Relaxed surfaces of InGaO2 (R32)

Miller indices refer to the conventional cell with roughly a = 5.5 Å, c = 14.6 Å. A slab's termination, or an adsorbate's site, needn't be the most stable one. Unless it was free, the lattice is the bulk crystal's, which may come from another functional.

A (0001) slab with H added as an adsorbate (8 Ga, 1 H, 8 In and 16 O atoms), relaxed in r2SCAN with the first 19 atoms held:
33
Lattice="5.3274 0 0 0 9.2273 0 0 0 23.9849" pbc="T T F"
In 0.59 6.765 6.053
In 2.212 1.295 6.191
O 0.582 8.929 6.219
Ga 5.305 9.187 7.92
O 0.869 1.55 8.345
O 3.487 9.2 8.262
O 3.563 3.082 8.374
O 0.866 4.67 8.505
O 3.619 6.174 8.451
O 0.831 7.595 8.58
Ga 2.684 4.621 8.778
Ga 0 3.076 8.916
Ga 2.664 7.689 8.916
In 2.664 1.538 10.082
In 0 6.152 10.082
O 0 3.076 10.742
O 2.664 7.689 10.742
In 0 0 11.403
In 2.664 4.614 11.403
Ga 5.307 3.024 12.553
Ga 2.65 7.72 12.57
Ga 0.033 6.122 12.664
O 3.494 3.161 13.011
O 3.531 6.125 13.06
O 0.906 4.535 13.171
O 0.789 1.5 13.253
O 0.939 7.61 13.318
O 3.497 9.212 13.306
Ga 2.615 1.604 13.601
In 5.245 9.059 14.935
In 2.628 4.649 14.988
O 2.827 2.083 15.373
H 2.266 1.632 16.013

A (0001) slab with H added as an adsorbate (8 Ga, 1 H, 8 In and 16 O atoms), relaxed in r2SCAN with the first 19 atoms held:
33
Lattice="5.3274 0 0 0 9.2273 0 0 0 23.9849" pbc="T T F"
In 0.59 6.765 6.053
In 2.212 1.295 6.191
O 0.582 8.929 6.219
Ga 5.305 9.187 7.92
O 0.869 1.55 8.345
O 3.487 9.2 8.262
O 3.563 3.082 8.374
O 0.866 4.67 8.505
O 3.619 6.174 8.451
O 0.831 7.595 8.58
Ga 2.684 4.621 8.778
Ga 0 3.076 8.916
Ga 2.664 7.689 8.916
In 2.664 1.538 10.082
In 0 6.152 10.082
O 0 3.076 10.742
O 2.664 7.689 10.742
In 0 0 11.403
In 2.664 4.614 11.403
Ga 5.309 3.111 12.542
Ga 2.662 7.654 12.553
O 3.475 3.14 12.869
O 0.936 4.638 12.928
O 3.596 6.093 12.875
O 0.866 7.687 12.959
O 0.807 1.552 13.128
O 3.555 9.209 13.066
Ga 2.628 1.55 13.505
Ga 0.014 6.151 13.615
O 3.142 1.797 15.237
H 5.283 6.067 15.163
In 4.863 0.336 15.315
In 2.881 3.955 15.476

A (0001) slab (8 Ga, 8 In and 16 O atoms), relaxed in r2SCAN with the first 19 atoms held:
32
Lattice="5.3274 0 0 0 9.2273 0 0 0 23.9849" pbc="T T F"
In 0.59 6.765 6.053
In 2.212 1.295 6.191
O 0.582 8.929 6.219
Ga 5.305 9.187 7.92
O 0.869 1.55 8.345
O 3.487 9.2 8.262
O 3.563 3.082 8.374
O 0.866 4.67 8.505
O 3.619 6.174 8.451
O 0.831 7.595 8.58
Ga 2.684 4.621 8.778
Ga 0 3.076 8.916
Ga 2.664 7.689 8.916
In 2.664 1.538 10.082
In 0 6.152 10.082
O 0 3.076 10.742
O 2.664 7.689 10.742
In 0 0 11.403
In 2.664 4.614 11.403
Ga 5.309 3.047 12.547
Ga 2.645 7.71 12.573
Ga 0.007 6.134 12.709
O 3.482 3.166 12.899
O 0.932 4.573 13.026
O 3.513 6.106 12.974
O 3.517 0 13.146
O 0.88 7.681 13.108
O 0.809 1.553 13.229
Ga 2.625 1.586 13.579
In 4.861 0.254 15.304
O 3.228 1.846 15.279
In 3.242 4.012 15.442

A (0001) slab with H added as an adsorbate (8 Ga, 1 H, 8 In and 16 O atoms), relaxed in HSE06+D4 with the first 19 atoms held:
33
Lattice="5.3274 0 0 0 9.2273 0 0 0 23.9849" pbc="T T F"
In 0.59 6.765 6.053
In 2.212 1.295 6.191
O 0.582 8.929 6.219
Ga 5.305 9.187 7.92
O 0.869 1.55 8.345
O 3.487 9.2 8.262
O 3.563 3.082 8.374
O 0.866 4.67 8.505
O 3.619 6.174 8.451
O 0.831 7.595 8.58
Ga 2.684 4.621 8.778
Ga 0 3.076 8.916
Ga 2.664 7.689 8.916
In 2.664 1.538 10.082
In 0 6.152 10.082
O 0 3.076 10.742
O 2.664 7.689 10.742
In 0 0 11.403
In 2.664 4.614 11.403
Ga 5.31 3.029 12.548
Ga 2.637 7.724 12.557
Ga 0.021 6.123 12.652
O 3.499 3.158 12.971
O 0.895 4.549 13.144
O 3.53 6.144 13.069
O 0.8 1.527 13.238
O 0.946 7.577 13.311
O 3.484 9.212 13.259
Ga 2.619 1.607 13.536
In 2.616 4.765 15.086
In 5.14 9 15.157
O 2.91 1.935 15.35
H 2.287 1.505 15.939
